Relaxed crystal structures

CsTlIn2Te4 (I422), relaxed in r2SCAN+rVV10:
{"group": "I422", "cell": {"a": 8.821, "c": 7.387}, "sites": [["Tl", "2a", 0, 0, 0], ["Cs", "2b", 0, 0, 0.5], ["In", "4c", 0, 0.5, 0], ["Te", "8j", 0.1721, 0.6721, 0.25]]}

TlAgCdTe2 (I-4m2), relaxed in r2SCAN+rVV10:
{"group": "I-4m2", "cell": {"a": 4.41, "c": 15.243}, "sites": [["Tl", "2a", 0, 0, 0], ["Ag", "2c", 0, 0.5, 0.25], ["Cd", "2d", 0, 0.5, 0.75], ["Te", "4e", 0, 0, 0.3731]]}

LiTlMgTe2 (I-4m2), relaxed in r2SCAN+rVV10:
{"group": "I-4m2", "cell": {"a": 4.479, "c": 14.732}, "sites": [["Tl", "2a", 0, 0, 0], ["Li", "2c", 0, 0.5, 0.25], ["Mg", "2d", 0, 0.5, 0.75], ["Te", "4e", 0, 0, 0.3633]]}

NaTlCdTe2 (I-4m2), relaxed in r2SCAN+rVV10:
{"group": "I-4m2", "cell": {"a": 4.612, "c": 14.98}, "sites": [["Tl", "2a", 0, 0, 0], ["Na", "2c", 0, 0.5, 0.25], ["Cd", "2d", 0, 0.5, 0.75], ["Te", "4e", 0, 0, 0.3714]]}

Li3TlMgTe3 (Pmm2), no spin, relaxed in r2SCAN+rVV10:
{"group": "Pmm2", "cell": {"a": 4.531, "b": 4.535, "c": 10.707}, "sites": [["Tl", "1a", 0, 0, 0.983], ["Te", "1d", 0.5, 0.5, 0.2111], ["Te", "1d", 0.5, 0.5, 0.8266], ["Te", "1a", 0, 0, 0.5174], ["Mg", "1b", 0, 0.5, 0.3565], ["Li", "1c", 0.5, 0, 0.3548], ["Li", "1b", 0, 0.5, 0.689], ["Li", "1c", 0.5, 0, 0.6827]]}
